Relaxed surfaces of Ca2NbO4 (Pbam)

Miller indices refer to the conventional cell with roughly a = 5.8 Å, b = 9.9 Å, c = 3.2 Å. A slab's termination, or an adsorbate's site, needn't be the most stable one. Unless it was free, the lattice is the bulk crystal's, which may come from another functional.

A (011) slab (24 Ca, 12 Nb and 48 O atoms), relaxed in r2SCAN with the first 36 atoms held:
84
Lattice="11.4396 0 0 -5.7198 10.1416 0 0 0 23.9538" pbc="T T F"
O 2.115 4.396 10.243
O 7.834 4.396 10.243
Ca -3.275 9.583 10.204
Ca 2.445 9.583 10.204
O -0.745 3.32 10.61
O 4.974 3.32 10.61
Ca -0.415 8.275 10.65
Ca 5.305 8.275 10.65
O 1.535 7.089 11.055
O 7.255 7.089 11.055
Nb 0 1.587 11.202
Nb 5.72 1.587 11.202
O -1.535 6.228 11.349
O 4.185 6.228 11.349
Ca 0.415 5.041 11.754
Ca 6.134 5.041 11.754
O -4.974 9.996 11.793
O 0.745 9.996 11.793
Ca 3.275 3.733 12.2
Ca 8.994 3.733 12.2
O -2.115 8.92 12.161
O 3.605 8.92 12.161
O 1.325 2.547 12.605
O 7.044 2.547 12.605
Nb -2.86 7.187 12.752
Nb 2.86 7.187 12.752
O 4.395 1.686 12.899
O 10.115 1.686 12.899
Ca 2.445 0.5 13.304
Ca 8.165 0.5 13.304
O 2.115 5.455 13.343
O 7.834 5.455 13.343
O -0.745 4.378 13.711
O 4.974 4.378 13.711
Ca -0.415 9.333 13.75
Ca 5.305 9.333 13.75
Ca -0.447 7.482 7.622
Ca 5.273 7.482 7.622
O -0.591 2.349 7.716
O 5.129 2.349 7.716
O 1.307 6.198 8.338
O 7.027 6.198 8.338
O -1.635 5.279 8.455
O 4.085 5.279 8.455
Nb -0.057 0.79 8.621
Nb 5.663 0.79 8.621
Ca 0.318 4.177 8.68
Ca 6.037 4.177 8.68
O -5.11 9.123 8.763
O 0.61 9.123 8.763
Ca 3.314 2.83 9.067
Ca 9.034 2.83 9.067
O -2.082 7.88 9.154
O 3.638 7.88 9.154
Nb -2.932 6.179 9.523
Nb 2.788 6.179 9.523
O 1.493 1.616 9.615
O 7.213 1.616 9.615
O 4.214 0.728 9.97
O 9.934 0.728 9.97
O -4.365 8.047 13.984
O 1.355 8.047 13.984
O -1.367 7.159 14.339
O 4.353 7.159 14.339
Nb -0.072 2.596 14.431
Nb 5.648 2.596 14.431
O 0.778 0.895 14.8
O 6.498 0.895 14.8
Ca 0.455 5.944 14.887
Ca 6.174 5.944 14.887
O -2.25 9.794 15.191
O 3.47 9.794 15.191
Ca -2.542 4.598 15.274
Ca 3.178 4.598 15.274
Nb -2.916 7.985 15.332
Nb 2.803 7.985 15.332
O 1.225 3.495 15.499
O 6.945 3.495 15.499
O 4.167 2.577 15.616
O 9.887 2.577 15.616
O -3.451 6.425 16.238
O 2.269 6.425 16.238
Ca 2.413 1.293 16.332
Ca 8.133 1.293 16.332

A (011) slab with H added as an adsorbate (24 Ca, 1 H, 12 Nb and 48 O atoms, net moment 1 μB), relaxed in r2SCAN with the first 42 atoms held:
85
Lattice="11.4396 0 0 -5.7198 10.1416 0 0 0 23.9538" pbc="T T F"
Ca -0.448 7.482 6.371
Ca 5.272 7.482 6.371
O -0.589 2.35 6.465
O 5.131 2.35 6.465
O 1.306 6.199 7.09
O 7.026 6.199 7.09
O -1.635 5.279 7.205
O 4.084 5.279 7.205
Nb -0.056 0.79 7.372
Nb 5.663 0.79 7.372
Ca 0.318 4.177 7.429
Ca 6.038 4.177 7.429
O -5.11 9.122 7.514
O 0.609 9.122 7.514
Ca 3.315 2.831 7.815
Ca 9.035 2.831 7.815
O -2.082 7.88 7.905
O 3.637 7.88 7.905
Nb -2.932 6.179 8.274
Nb 2.788 6.179 8.274
O 1.493 1.617 8.365
O 7.212 1.617 8.365
O 4.214 0.728 8.719
O 9.934 0.728 8.719
O 2.115 4.396 8.993
O 7.834 4.396 8.993
Ca -3.275 9.583 8.954
Ca 2.445 9.583 8.954
O -0.745 3.32 9.36
O 4.974 3.32 9.36
Ca -0.415 8.275 9.4
Ca 5.305 8.275 9.4
O 1.535 7.089 9.805
O 7.255 7.089 9.805
Nb 0 1.587 9.952
Nb 5.72 1.587 9.952
O -1.535 6.228 10.099
O 4.185 6.228 10.099
Ca 0.415 5.041 10.504
Ca 6.134 5.041 10.504
O -4.974 9.996 10.543
O 0.745 9.996 10.543
Ca 3.264 3.75 10.913
Ca 8.99 3.756 10.92
O 3.577 8.912 10.928
O -2.134 8.91 10.963
O 6.952 2.601 11.343
O 1.228 2.579 11.352
Nb -2.833 7.157 11.48
Nb 2.887 7.169 11.515
O 4.451 1.685 11.627
O 10.171 1.693 11.623
Ca 8.184 0.608 11.933
Ca 2.452 0.606 11.961
O 2.128 5.409 12.084
O 7.858 5.424 12.099
O 4.95 4.373 12.443
O -0.778 4.36 12.475
O 1.315 7.994 12.649
Ca -0.42 9.42 12.626
Ca 5.279 9.391 12.566
O -4.396 8.014 12.703
O 4.312 7.153 13.077
Nb -0.099 2.613 13.199
Nb 5.646 2.651 13.184
O -1.373 7.164 13.155
O 0.795 0.923 13.53
O 6.55 0.966 13.504
Ca 0.455 5.942 13.613
Ca 6.146 5.973 13.612
O -2.309 9.815 13.943
O 3.492 9.809 13.868
Ca 3.169 4.626 14.018
Nb -2.951 7.994 14.03
Ca -2.57 4.607 14.053
Nb 2.711 8.038 14.092
O 4.142 2.579 14.338
O 1.198 3.517 14.265
O 6.885 3.581 14.27
O 9.835 2.547 14.355
O 2.261 6.44 14.979
O -3.493 6.466 14.983
Ca 8.12 1.148 15.062
Ca 2.378 1.339 15.073
H 1.567 9.08 15.309

A (011) slab with H added as an adsorbate (24 Ca, 1 H, 12 Nb and 48 O atoms, net moment 1 μB), relaxed in r2SCAN with the first 42 atoms held:
85
Lattice="11.4396 0 0 -5.7198 10.1416 0 0 0 23.9538" pbc="T T F"
Ca -0.448 7.482 6.371
Ca 5.272 7.482 6.371
O -0.589 2.35 6.465
O 5.131 2.35 6.465
O 1.306 6.199 7.09
O 7.026 6.199 7.09
O -1.635 5.279 7.205
O 4.084 5.279 7.205
Nb -0.056 0.79 7.372
Nb 5.663 0.79 7.372
Ca 0.318 4.177 7.429
Ca 6.038 4.177 7.429
O -5.11 9.122 7.514
O 0.609 9.122 7.514
Ca 3.315 2.831 7.815
Ca 9.035 2.831 7.815
O -2.082 7.88 7.905
O 3.637 7.88 7.905
Nb -2.932 6.179 8.274
Nb 2.788 6.179 8.274
O 1.493 1.617 8.365
O 7.212 1.617 8.365
O 4.214 0.728 8.719
O 9.934 0.728 8.719
O 2.115 4.396 8.993
O 7.834 4.396 8.993
Ca -3.275 9.583 8.954
Ca 2.445 9.583 8.954
O -0.745 3.32 9.36
O 4.974 3.32 9.36
Ca -0.415 8.275 9.4
Ca 5.305 8.275 9.4
O 1.535 7.089 9.805
O 7.255 7.089 9.805
Nb 0 1.587 9.952
Nb 5.72 1.587 9.952
O -1.535 6.228 10.099
O 4.185 6.228 10.099
Ca 0.415 5.041 10.504
Ca 6.134 5.041 10.504
O -4.974 9.996 10.543
O 0.745 9.996 10.543
Ca 3.27 3.729 10.943
Ca 9.005 3.765 10.928
O -2.137 8.94 10.901
O 3.593 8.912 10.954
O 1.246 2.565 11.364
O 6.962 2.577 11.36
Nb -2.834 7.184 11.48
Nb 2.878 7.156 11.468
O 10.194 1.688 11.641
O 4.46 1.656 11.65
Ca 2.444 0.513 11.982
Ca 8.196 0.596 11.972
O 2.144 5.442 12.117
O 7.885 5.409 12.068
O -0.718 4.365 12.501
O 4.987 4.376 12.461
Ca -0.421 9.474 12.54
Ca 5.338 9.399 12.585
O -4.295 8.055 12.718
O 1.357 8.086 12.746
O -1.258 7.126 12.775
O 4.381 7.178 13.127
Nb -0.02 2.634 13.19
Nb 5.699 2.638 13.189
O 0.828 0.91 13.572
O 6.547 0.924 13.557
Ca 6.252 6.043 13.557
Ca 0.415 6.054 13.74
O 3.448 9.828 13.945
Ca 3.226 4.673 14.033
Nb 2.835 8.005 14.011
O -2.317 9.767 13.992
Ca -2.516 4.572 14.06
Nb -2.589 7.853 14.077
O 1.314 3.471 14.274
O 6.998 3.491 14.265
O 4.206 2.618 14.368
O 9.937 2.571 14.364
O -3.473 6.433 14.925
Ca 2.457 1.429 15.01
O 2.291 6.505 14.998
Ca 8.174 1.359 15.111
H -1.072 7.477 15.218

A (011) slab with H added as an adsorbate (24 Ca, 1 H, 12 Nb and 48 O atoms, net moment 1 μB), relaxed in r2SCAN with the first 42 atoms held:
85
Lattice="11.4396 0 0 -5.7198 10.1416 0 0 0 23.9538" pbc="T T F"
Ca -0.448 7.482 6.371
Ca 5.272 7.482 6.371
O -0.589 2.35 6.465
O 5.131 2.35 6.465
O 1.306 6.199 7.09
O 7.026 6.199 7.09
O -1.635 5.279 7.205
O 4.084 5.279 7.205
Nb -0.056 0.79 7.372
Nb 5.663 0.79 7.372
Ca 0.318 4.177 7.429
Ca 6.038 4.177 7.429
O -5.11 9.122 7.514
O 0.609 9.122 7.514
Ca 3.315 2.831 7.815
Ca 9.035 2.831 7.815
O -2.082 7.88 7.905
O 3.637 7.88 7.905
Nb -2.932 6.179 8.274
Nb 2.788 6.179 8.274
O 1.493 1.617 8.365
O 7.212 1.617 8.365
O 4.214 0.728 8.719
O 9.934 0.728 8.719
O 2.115 4.396 8.993
O 7.834 4.396 8.993
Ca -3.275 9.583 8.954
Ca 2.445 9.583 8.954
O -0.745 3.32 9.36
O 4.974 3.32 9.36
Ca -0.415 8.275 9.4
Ca 5.305 8.275 9.4
O 1.535 7.089 9.805
O 7.255 7.089 9.805
Nb 0 1.587 9.952
Nb 5.72 1.587 9.952
O -1.535 6.228 10.099
O 4.185 6.228 10.099
Ca 0.415 5.041 10.504
Ca 6.134 5.041 10.504
O -4.974 9.996 10.543
O 0.745 9.996 10.543
Ca 8.987 3.733 10.929
O -2.141 8.916 10.938
O 3.584 8.931 10.94
Ca 3.275 3.759 10.968
O 6.966 2.555 11.345
O 1.237 2.588 11.361
Nb -2.85 7.155 11.48
Nb 2.889 7.159 11.452
O 4.468 1.668 11.636
O 10.178 1.66 11.644
Ca 2.457 0.592 11.964
Ca 8.153 0.572 11.967
O 2.153 5.444 12.101
O 7.871 5.426 12.095
O -0.747 4.371 12.439
O 4.99 4.348 12.471
Ca -0.448 9.436 12.553
Ca 5.28 9.459 12.58
O -4.386 8.067 12.717
O 1.364 8.09 12.684
O 4.385 7.189 13.027
O -1.353 7.2 13.11
Nb 5.651 2.629 13.189
Nb -0.018 2.654 13.191
O 0.822 0.938 13.548
O 6.524 0.901 13.568
Ca 0.465 5.977 13.569
Ca 6.127 5.943 13.798
O -2.272 9.828 13.929
Ca -2.509 4.664 14.009
Nb -2.932 8.009 14.02
Nb 2.848 7.956 13.97
O 3.36 9.808 14.039
O 7.034 3.444 14.233
Ca 3.262 4.672 14.235
O 4.175 2.544 14.344
O 1.24 3.545 14.272
O 9.918 2.622 14.361
Ca 8.133 1.499 15.006
O -3.384 6.483 14.998
O 2.082 6.598 14.981
Ca 2.426 1.315 15.096
H 4.803 5.55 15.435

A (011) slab (24 Ca, 12 Nb and 48 O atoms), relaxed in r2SCAN with the first 42 atoms held:
84
Lattice="11.4396 0 0 -5.7198 10.1416 0 0 0 23.9538" pbc="T T F"
Ca -0.448 7.482 6.371
Ca 5.272 7.482 6.371
O -0.589 2.35 6.465
O 5.131 2.35 6.465
O 1.306 6.199 7.09
O 7.026 6.199 7.09
O -1.635 5.279 7.205
O 4.084 5.279 7.205
Nb -0.056 0.79 7.372
Nb 5.663 0.79 7.372
Ca 0.318 4.177 7.429
Ca 6.038 4.177 7.429
O -5.11 9.122 7.514
O 0.609 9.122 7.514
Ca 3.315 2.831 7.815
Ca 9.035 2.831 7.815
O -2.082 7.88 7.905
O 3.637 7.88 7.905
Nb -2.932 6.179 8.274
Nb 2.788 6.179 8.274
O 1.493 1.617 8.365
O 7.212 1.617 8.365
O 4.214 0.728 8.719
O 9.934 0.728 8.719
O 2.115 4.396 8.993
O 7.834 4.396 8.993
Ca -3.275 9.583 8.954
Ca 2.445 9.583 8.954
O -0.745 3.32 9.36
O 4.974 3.32 9.36
Ca -0.415 8.275 9.4
Ca 5.305 8.275 9.4
O 1.535 7.089 9.805
O 7.255 7.089 9.805
Nb 0 1.587 9.952
Nb 5.72 1.587 9.952
O -1.535 6.228 10.099
O 4.185 6.228 10.099
Ca 0.415 5.041 10.504
Ca 6.134 5.041 10.504
O -4.974 9.996 10.543
O 0.745 9.996 10.543
Ca 3.271 3.753 10.922
Ca 8.99 3.753 10.922
O -2.138 8.913 10.945
O 3.581 8.913 10.945
O 1.232 2.588 11.348
O 6.952 2.588 11.348
Nb -2.836 7.164 11.489
Nb 2.884 7.165 11.489
O 4.454 1.687 11.63
O 10.175 1.686 11.631
Ca 2.451 0.607 11.951
Ca 8.171 0.607 11.951
O 2.138 5.421 12.093
O 7.857 5.421 12.094
O -0.765 4.372 12.46
O 4.955 4.372 12.461
Ca -0.442 9.423 12.596
Ca 5.277 9.423 12.596
O -4.401 8.019 12.693
O 1.317 8.017 12.692
O -1.386 7.17 13.134
O 4.336 7.175 13.133
Nb -0.072 2.634 13.195
Nb 5.65 2.635 13.194
O 0.809 0.939 13.532
O 6.529 0.939 13.53
Ca 0.446 5.962 13.616
Ca 6.165 5.965 13.615
O -2.303 9.827 13.9
O 3.416 9.828 13.9
Ca -2.546 4.631 14.041
Ca 3.174 4.629 14.04
Nb -2.965 8.009 14.045
Nb 2.753 8.009 14.046
O 1.213 3.537 14.263
O 6.934 3.536 14.262
O 4.151 2.586 14.356
O 9.87 2.586 14.357
O -3.491 6.463 14.977
O 2.232 6.461 14.977
Ca 2.409 1.298 15.076
Ca 8.128 1.298 15.075

A (011) slab (24 Ca, 12 Nb and 48 O atoms), relaxed in HSE06+D4 with the first 42 atoms held:
84
Lattice="11.4396 0 0 -5.7198 10.1416 0 0 0 23.9538" pbc="T T F"
Ca -0.448 7.482 6.371
Ca 5.272 7.482 6.371
O -0.589 2.35 6.465
O 5.131 2.35 6.465
O 1.306 6.199 7.09
O 7.026 6.199 7.09
O -1.635 5.279 7.205
O 4.084 5.279 7.205
Nb -0.056 0.79 7.372
Nb 5.663 0.79 7.372
Ca 0.318 4.177 7.429
Ca 6.038 4.177 7.429
O -5.11 9.122 7.514
O 0.609 9.122 7.514
Ca 3.315 2.831 7.815
Ca 9.035 2.831 7.815
O -2.082 7.88 7.905
O 3.637 7.88 7.905
Nb -2.932 6.179 8.274
Nb 2.788 6.179 8.274
O 1.493 1.617 8.365
O 7.212 1.617 8.365
O 4.214 0.728 8.719
O 9.934 0.728 8.719
O 2.115 4.396 8.993
O 7.834 4.396 8.993
Ca -3.275 9.583 8.954
Ca 2.445 9.583 8.954
O -0.745 3.32 9.36
O 4.974 3.32 9.36
Ca -0.415 8.275 9.4
Ca 5.305 8.275 9.4
O 1.535 7.089 9.805
O 7.255 7.089 9.805
Nb 0 1.587 9.952
Nb 5.72 1.587 9.952
O -1.535 6.228 10.099
O 4.185 6.228 10.099
Ca 0.415 5.041 10.504
Ca 6.134 5.041 10.504
O -4.974 9.996 10.543
O 0.745 9.996 10.543
Ca 3.272 3.746 10.907
Ca 8.991 3.746 10.907
O -2.141 8.903 10.947
O 3.579 8.903 10.947
O 1.231 2.572 11.344
O 6.951 2.572 11.344
Nb -2.841 7.153 11.443
Nb 2.879 7.153 11.443
O 4.466 1.672 11.622
O 10.186 1.672 11.622
Ca 2.453 0.602 11.939
Ca 8.173 0.602 11.939
O 2.151 5.425 12.071
O 7.87 5.425 12.071
O -0.751 4.36 12.438
O 4.969 4.36 12.438
Ca -0.432 9.436 12.567
Ca 5.288 9.436 12.567
O -4.385 8.019 12.685
O 1.335 8.019 12.685
O -1.364 7.156 13.077
O 4.355 7.156 13.077
Nb -0.052 2.627 13.158
Nb 5.668 2.627 13.158
O 0.809 0.937 13.524
O 6.529 0.937 13.524
Ca 0.461 5.953 13.589
Ca 6.18 5.953 13.589
O -2.343 9.796 13.912
O 3.376 9.796 13.912
Ca -2.531 4.618 14.013
Ca 3.189 4.618 14.013
Nb -2.91 7.968 13.961
Nb 2.81 7.968 13.961
O 1.231 3.526 14.21
O 6.951 3.526 14.21
O 4.169 2.585 14.297
O 9.889 2.585 14.297
O -3.482 6.478 14.925
O 2.238 6.478 14.925
Ca 2.432 1.356 15.054
Ca 8.152 1.356 15.054

A (011) slab with H added as an adsorbate (24 Ca, 1 H, 12 Nb and 48 O atoms), relaxed in HSE06+D4 with the first 42 atoms held:
85
Lattice="11.4396 0 0 -5.7198 10.1416 0 0 0 23.9538" pbc="T T F"
Ca -0.448 7.482 6.371
Ca 5.272 7.482 6.371
O -0.589 2.35 6.465
O 5.131 2.35 6.465
O 1.306 6.199 7.09
O 7.026 6.199 7.09
O -1.635 5.279 7.205
O 4.084 5.279 7.205
Nb -0.056 0.79 7.372
Nb 5.663 0.79 7.372
Ca 0.318 4.177 7.429
Ca 6.038 4.177 7.429
O -5.11 9.122 7.514
O 0.609 9.122 7.514
Ca 3.315 2.831 7.815
Ca 9.035 2.831 7.815
O -2.082 7.88 7.905
O 3.637 7.88 7.905
Nb -2.932 6.179 8.274
Nb 2.788 6.179 8.274
O 1.493 1.617 8.365
O 7.212 1.617 8.365
O 4.214 0.728 8.719
O 9.934 0.728 8.719
O 2.115 4.396 8.993
O 7.834 4.396 8.993
Ca -3.275 9.583 8.954
Ca 2.445 9.583 8.954
O -0.745 3.32 9.36
O 4.974 3.32 9.36
Ca -0.415 8.275 9.4
Ca 5.305 8.275 9.4
O 1.535 7.089 9.805
O 7.255 7.089 9.805
Nb 0 1.587 9.952
Nb 5.72 1.587 9.952
O -1.535 6.228 10.099
O 4.185 6.228 10.099
Ca 0.415 5.041 10.504
Ca 6.134 5.041 10.504
O -4.974 9.996 10.543
O 0.745 9.996 10.543
Ca 3.264 3.747 10.894
Ca 8.991 3.753 10.906
O 3.573 8.9 10.914
O -2.137 8.901 10.969
O 1.224 2.555 11.334
O 6.946 2.59 11.324
Nb -2.835 7.146 11.438
Nb 2.886 7.162 11.492
O 4.46 1.675 11.605
O 10.178 1.689 11.598
Ca 2.454 0.601 11.949
Ca 8.195 0.605 11.915
O 2.133 5.405 12.055
O 7.872 5.429 12.079
O 4.95 4.361 12.411
O -0.772 4.341 12.462
Ca 5.282 9.375 12.535
O 1.324 7.983 12.606
Ca -0.395 9.423 12.624
O -4.383 8.003 12.683
O 4.316 7.145 13.027
Nb 5.66 2.65 13.145
O -1.357 7.152 13.102
Nb -0.102 2.595 13.166
O 0.785 0.913 13.511
O 6.566 0.985 13.484
Ca 0.462 5.928 13.579
Ca 6.146 5.964 13.579
O 3.499 9.775 13.83
Nb -2.914 7.956 13.947
Ca -2.578 4.576 14.039
Ca 3.176 4.611 13.975
Nb 2.714 8.014 14.038
O -2.348 9.779 13.973
O 1.209 3.479 14.212
O 6.861 3.614 14.212
O 9.835 2.527 14.299
O 4.151 2.566 14.272
O 2.27 6.425 14.919
O -3.484 6.487 14.942
Ca 2.372 1.411 15.034
Ca 8.154 1.09 15.05
H 1.525 9.043 15.192

A (011) slab with H added as an adsorbate (24 Ca, 1 H, 12 Nb and 48 O atoms, net moment 0.9 μB), relaxed in RPBE with the first 52 atoms held:
85
Lattice="11.6485 0 0 -5.8243 10.3924 0 0 0 23.987" pbc="T T F"
O -0.646 2.307 6.425
O 5.179 2.307 6.425
Ca -0.457 7.447 6.363
Ca 5.368 7.447 6.363
O 1.371 6.251 7.052
O 7.195 6.251 7.052
O -1.617 5.394 7.205
O 4.207 5.394 7.205
Nb -0.022 0.796 7.42
Nb 5.802 0.796 7.42
Ca 0.344 4.192 7.399
Ca 6.168 4.192 7.399
O 0.508 9.32 7.364
O 6.332 9.32 7.364
Ca 3.412 2.859 7.825
Ca 9.236 2.858 7.825
O -2.152 8.014 7.869
O 3.672 8.014 7.869
O 1.561 1.605 8.266
O 7.385 1.605 8.266
Nb -2.977 6.273 8.27
Nb 2.848 6.273 8.27
O 4.274 0.689 8.677
O 10.099 0.689 8.677
O 2.179 4.472 8.993
O 8.003 4.472 8.993
Ca -3.339 9.781 8.956
Ca 2.485 9.781 8.956
O -0.733 3.321 9.377
O 5.091 3.321 9.377
Ca -0.427 8.404 9.414
Ca 5.397 8.404 9.414
O 1.542 7.183 9.821
O 7.366 7.183 9.821
Nb 0 1.558 9.964
Nb 5.824 1.558 9.964
O -1.542 6.325 10.107
O 4.283 6.325 10.107
Ca 0.427 5.104 10.514
Ca 6.251 5.104 10.514
O -5.091 10.188 10.552
O 0.733 10.188 10.552
O -2.179 9.036 10.935
O 3.645 9.036 10.935
Ca 3.339 3.727 10.973
Ca 9.163 3.727 10.973
O 1.37 2.507 11.38
O 7.195 2.507 11.38
Nb -2.912 7.273 11.523
Nb 2.912 7.273 11.523
O 4.454 1.648 11.666
O 10.278 1.648 11.666
Ca 2.466 0.532 11.988
Ca 8.274 0.531 12.017
O 2.173 5.484 12.14
O 7.988 5.487 12.119
O -0.77 4.369 12.496
O 5.034 4.349 12.558
Ca -0.48 9.556 12.606
O -4.499 8.136 12.691
Ca 5.367 9.595 12.689
O 1.333 8.149 12.794
O -1.465 7.248 13.136
O 4.433 7.262 13.234
Nb -0.092 2.633 13.273
Nb 5.678 2.576 13.3
O 0.802 0.913 13.606
O 6.578 0.863 13.639
Ca 0.421 6.055 13.633
Ca 6.273 6.003 13.658
O -2.263 9.91 13.988
Ca 3.153 4.609 14.149
Ca 9.024 4.659 14.089
Nb -3.086 8.126 14.132
Nb 2.843 8.061 14.065
O 3.386 9.923 14.126
O 7.033 3.474 14.341
O 1.152 3.577 14.345
O 10.053 2.582 14.442
O 4.188 2.518 14.479
O -3.545 6.521 15.043
O 2.216 6.567 15.069
Ca 2.427 0.988 15.174
Ca 8.232 1.382 15.157
H -4.226 9.192 15.386

A (011) slab with H added as an adsorbate (24 Ca, 1 H, 12 Nb and 48 O atoms, net moment 0.5 μB), relaxed in RPBE with the first 52 atoms held:
85
Lattice="11.6485 0 0 -5.8243 10.3924 0 0 0 23.987" pbc="T T F"
O -0.646 2.307 6.425
O 5.179 2.307 6.425
Ca -0.457 7.447 6.363
Ca 5.368 7.447 6.363
O 1.371 6.251 7.052
O 7.195 6.251 7.052
O -1.617 5.394 7.205
O 4.207 5.394 7.205
Nb -0.022 0.796 7.42
Nb 5.802 0.796 7.42
Ca 0.344 4.192 7.399
Ca 6.168 4.192 7.399
O 0.508 9.32 7.364
O 6.332 9.32 7.364
Ca 3.412 2.859 7.825
Ca 9.236 2.858 7.825
O -2.152 8.014 7.869
O 3.672 8.014 7.869
O 1.561 1.605 8.266
O 7.385 1.605 8.266
Nb -2.977 6.273 8.27
Nb 2.848 6.273 8.27
O 4.274 0.689 8.677
O 10.099 0.689 8.677
O 2.179 4.472 8.993
O 8.003 4.472 8.993
Ca -3.339 9.781 8.956
Ca 2.485 9.781 8.956
O -0.733 3.321 9.377
O 5.091 3.321 9.377
Ca -0.427 8.404 9.414
Ca 5.397 8.404 9.414
O 1.542 7.183 9.821
O 7.366 7.183 9.821
Nb 0 1.558 9.964
Nb 5.824 1.558 9.964
O -1.542 6.325 10.107
O 4.283 6.325 10.107
Ca 0.427 5.104 10.514
Ca 6.251 5.104 10.514
O -5.091 10.188 10.552
O 0.733 10.188 10.552
O -2.179 9.036 10.935
O 3.645 9.036 10.935
Ca 3.339 3.727 10.973
Ca 9.163 3.727 10.973
O 1.37 2.507 11.38
O 7.195 2.507 11.38
Nb -2.912 7.273 11.523
Nb 2.912 7.273 11.523
O 4.454 1.648 11.666
O 10.278 1.648 11.666
Ca 2.444 0.512 11.998
Ca 8.273 0.521 12.012
O 8.017 5.517 12.139
O 2.211 5.511 12.151
O -0.715 4.357 12.522
O 5.09 4.375 12.521
Ca -0.483 9.621 12.621
Ca 5.344 9.63 12.62
O -4.458 8.221 12.747
O 1.354 8.2 12.814
O -1.403 7.316 13.128
O 4.455 7.303 13.188
Nb -0.073 2.624 13.255
Nb 5.778 2.627 13.279
O 0.783 0.858 13.63
O 6.604 0.873 13.641
Ca 6.3 6.052 13.616
Ca 0.387 6.035 13.859
Ca 3.234 4.682 14.1
Nb -2.967 8.082 14.055
Nb 2.868 8.084 14.058
O -2.432 9.949 14.145
O 3.428 9.94 14.134
O 1.33 3.421 14.31
O 7.109 3.477 14.35
Ca -2.504 4.719 14.32
O 10.106 2.547 14.442
O 4.293 2.618 14.479
Ca 2.448 1.438 15.086
O 2.35 6.593 15.094
O -3.724 6.687 15.063
Ca 8.284 1.385 15.151
H -0.929 5.587 15.5

A (011) slab with H added as an adsorbate (24 Ca, 1 H, 12 Nb and 48 O atoms, net moment 0.6 μB), relaxed in RPBE with the first 52 atoms held:
85
Lattice="11.6485 0 0 -5.8243 10.3924 0 0 0 23.987" pbc="T T F"
O -0.646 2.307 6.425
O 5.179 2.307 6.425
Ca -0.457 7.447 6.363
Ca 5.368 7.447 6.363
O 1.371 6.251 7.052
O 7.195 6.251 7.052
O -1.617 5.394 7.205
O 4.207 5.394 7.205
Nb -0.022 0.796 7.42
Nb 5.802 0.796 7.42
Ca 0.344 4.192 7.399
Ca 6.168 4.192 7.399
O 0.508 9.32 7.364
O 6.332 9.32 7.364
Ca 3.412 2.859 7.825
Ca 9.236 2.858 7.825
O -2.152 8.014 7.869
O 3.672 8.014 7.869
O 1.561 1.605 8.266
O 7.385 1.605 8.266
Nb -2.977 6.273 8.27
Nb 2.848 6.273 8.27
O 4.274 0.689 8.677
O 10.099 0.689 8.677
O 2.179 4.472 8.993
O 8.003 4.472 8.993
Ca -3.339 9.781 8.956
Ca 2.485 9.781 8.956
O -0.733 3.321 9.377
O 5.091 3.321 9.377
Ca -0.427 8.404 9.414
Ca 5.397 8.404 9.414
O 1.542 7.183 9.821
O 7.366 7.183 9.821
Nb 0 1.558 9.964
Nb 5.824 1.558 9.964
O -1.542 6.325 10.107
O 4.283 6.325 10.107
Ca 0.427 5.104 10.514
Ca 6.251 5.104 10.514
O -5.091 10.188 10.552
O 0.733 10.188 10.552
O -2.179 9.036 10.935
O 3.645 9.036 10.935
Ca 3.339 3.727 10.973
Ca 9.163 3.727 10.973
O 1.37 2.507 11.38
O 7.195 2.507 11.38
Nb -2.912 7.273 11.523
Nb 2.912 7.273 11.523
O 4.454 1.648 11.666
O 10.278 1.648 11.666
Ca 8.281 0.448 12.009
Ca 2.479 0.512 12.014
O 2.203 5.464 12.106
O 8.015 5.512 12.164
O -0.721 4.379 12.535
O 5.112 4.359 12.573
Ca -0.407 9.553 12.644
Ca 5.367 9.628 12.593
O 4.502 7.205 12.846
O -4.459 8.201 12.822
O 1.429 8.155 12.775
O -1.369 7.291 13.194
Nb -0.046 2.612 13.256
Nb 5.788 2.608 13.269
O 6.628 0.845 13.632
O 0.793 0.861 13.627
Ca 0.534 6.138 13.598
Ca 6.219 6.157 13.799
Ca 3.235 4.594 14.129
Ca -2.582 4.676 14.106
Nb -2.941 8.081 14.066
O -2.377 9.929 14.147
O 3.435 9.875 14.095
Nb 3.163 7.94 14.15
O 1.312 3.421 14.339
O 7.153 3.414 14.356
O 4.312 2.558 14.474
O 10.124 2.597 14.468
O 2.266 6.499 15.003
Ca 8.327 1.359 15.071
O -3.503 6.585 15.091
Ca 2.464 1.374 15.154
H 4.694 7.548 15.304
